Relaxed structures: Fm-3m LaTe(100) on P4/mmm NbIr(101)

3 cells of LaTe(100) on 5 of NbIr(101), with [011] along [10-1]; the film is strained by +4.9% and +4.0% in the plane and −1.1% along its normal. The learned potential PET-MAD placed the film on the substrate, for up to three pairs of terminations. DFT then relaxed up to 6 Å on each side of the interface, with the rest of the substrate held and the rest of the film rigid, and the same atoms of each slab alone.

The interface (30 Ir, 12 La, 30 Nb and 12 Te atoms), relaxed in r2SCAN+rVV10:
84
Lattice="0 4.7974 0 -14.2645 0 0 0 0 38.4" pbc="T T F"
Nb -11.411 0.374 7.118
Nb -8.558 0.374 7.118
Nb -5.705 0.374 7.118
Nb -2.852 0.374 7.118
Nb 0.001 0.374 7.118
Ir -12.834 2.772 7.31
Ir -9.981 2.772 7.31
Ir -7.128 2.772 7.31
Ir -4.275 2.772 7.31
Ir -1.422 2.772 7.31
Ir -12.838 0.454 9.338
Ir -9.985 0.454 9.338
Ir -7.132 0.454 9.338
Ir -4.279 0.454 9.338
Ir -1.427 0.454 9.338
Nb -11.412 2.817 9.562
Nb -8.56 2.817 9.562
Nb -5.707 2.817 9.562
Nb -2.854 2.817 9.562
Nb -0.001 2.817 9.562
Ir -12.838 2.107 11.783
Ir -9.985 2.107 11.783
Ir -7.132 2.107 11.783
Ir -4.279 2.107 11.783
Ir -1.426 2.107 11.783
Nb -11.412 4.505 11.783
Nb -8.559 4.505 11.783
Nb -5.706 4.505 11.783
Nb -2.853 4.505 11.783
Nb 0 4.505 11.783
Nb -11.412 1.404 14.077
Nb -8.559 1.404 14.077
Nb -5.706 1.404 14.077
Nb -2.853 1.404 14.077
Nb 0 1.404 14.077
Ir -12.838 3.803 14.077
Ir -9.985 3.803 14.077
Ir -7.132 3.803 14.077
Ir -4.279 3.803 14.077
Ir -1.426 3.803 14.077
Nb -11.411 3.072 16.262
Nb -8.557 3.068 16.262
Nb -5.707 3.069 16.262
Nb -2.853 3.072 16.263
Nb 0 3.066 16.262
Ir -12.823 0.656 16.503
Ir -9.989 0.657 16.523
Ir -7.132 0.657 16.516
Ir -4.275 0.657 16.523
Ir -1.44 0.656 16.503
Ir -12.845 3.041 18.527
Ir -9.986 3.034 18.546
Ir -7.132 3.043 18.506
Ir -4.278 3.034 18.546
Ir -1.419 3.041 18.528
Nb 0 0.638 18.725
Nb -8.531 0.633 18.807
Nb -5.733 0.633 18.808
Nb -11.414 0.635 18.853
Nb -2.85 0.635 18.853
La -14.262 3.026 21.183
La -9.527 3.013 21.311
La -4.731 3.012 21.311
Te -7.129 0.619 21.506
Te -11.902 0.624 21.68
Te -2.357 0.624 21.68
Te -14.261 2.959 24.696
Te -9.494 2.963 24.709
Te -4.765 2.961 24.709
La -11.858 0.558 24.812
La -7.131 0.562 24.765
La -2.399 0.556 24.812
Te -11.88 0.547 27.918
Te -7.125 0.547 27.918
Te -2.371 0.547 27.918
La -14.259 2.946 28.034
La -9.504 2.946 28.034
La -4.749 2.946 28.034
La -11.875 0.521 30.962
La -7.12 0.521 30.962
La -2.365 0.521 30.962
Te -14.249 2.918 31.32
Te -9.495 2.918 31.32
Te -4.74 2.918 31.32

The strained slab of Fm-3m LaTe(100) alone (12 La and 12 Te atoms), relaxed in r2SCAN+rVV10:
24
Lattice="0 4.7974 0 -14.2645 0 0 0 0 23.04" pbc="T T F"
Te -11.89 0.267 6.564
Te -7.135 0.267 6.564
Te -2.38 0.267 6.564
La -9.512 2.666 6.936
La -4.757 2.666 6.936
La -0.002 2.666 6.936
La -11.889 0.281 9.88
La -7.135 0.281 9.88
La -2.38 0.281 9.88
Te -9.513 2.68 9.992
Te -4.758 2.68 9.992
Te -0.003 2.68 9.992
Te -11.881 0.284 13.056
Te -7.126 0.284 13.056
Te -2.371 0.284 13.056
La -14.259 2.682 13.173
La -9.505 2.682 13.173
La -4.75 2.682 13.173
La -11.875 0.258 16.101
La -7.12 0.258 16.101
La -2.365 0.258 16.101
Te -14.25 2.655 16.459
Te -9.495 2.655 16.459
Te -4.74 2.655 16.459
